Relaxed point defects in LaAuRhSi (Cmcm)

Each is one defect in a periodic cell, named by the atoms that it adds and removes. Nearby atoms may have rearranged, and its site needn't be the most stable one. Unless it was free, the lattice is the bulk crystal's, which may come from another functional.

One interstitial He atom (Au12HeLa12Rh12Si12), relaxed in PBEsol with the lattice free:
49
Lattice="4.0793 -0.0006 8.2398 2.0388 -9.434 4.121 8.1494 0.0016 -8.2354" pbc="T T T"
La 8.152 -2.106 -5.16
La 10.192 -7.225 -3.087
Rh 8.146 -4.709 -3.097
Si 6.111 -3.478 -3.095
Si 10.189 -3.48 -3.095
Au 6.114 -0.903 -3.109
Au 10.193 -0.915 -3.082
Au 8.159 -8.507 -1.055
La 8.143 -2.116 -1.051
Si 8.149 -5.94 -1.039
Rh 6.112 -4.712 -1.031
Rh 10.186 -4.707 -1.026
La 4.089 -2.114 -1.036
He 0 0 0
La 6.136 -7.31 1.011
La 10.174 -7.305 0.993
Rh 4.084 -4.721 1.035
Rh 8.147 -4.719 1.032
Rh 12.226 -4.705 1.039
Si 2.05 -3.483 1.038
Si 6.115 -3.479 1.033
Si 10.178 -3.479 1.035
Au 6.115 -0.919 1.036
Au 2.209 -0.93 1.061
Au 10.019 -0.931 1.061
Au 4.248 -8.502 3.065
Au 8.153 -8.514 3.089
Au 12.058 -8.503 3.065
Si 4.09 -5.954 3.09
Si 8.153 -5.954 3.092
Si 12.217 -5.95 3.087
Rh 2.041 -4.728 3.087
Rh 6.121 -4.714 3.094
Rh 10.184 -4.712 3.091
La 4.093 -2.128 3.132
La 8.131 -2.123 3.114
La 6.124 -7.317 5.176
La 10.178 -7.319 5.162
Rh 4.081 -4.726 5.152
Rh 8.156 -4.721 5.156
Si 6.118 -3.493 5.165
Au 6.109 -0.926 5.181
Au 4.075 -8.518 7.208
Au 8.154 -8.53 7.234
Si 4.079 -5.953 7.221
Si 8.157 -5.955 7.221
Rh 6.121 -4.724 7.222
La 4.076 -2.208 7.213
La 6.115 -7.327 9.286
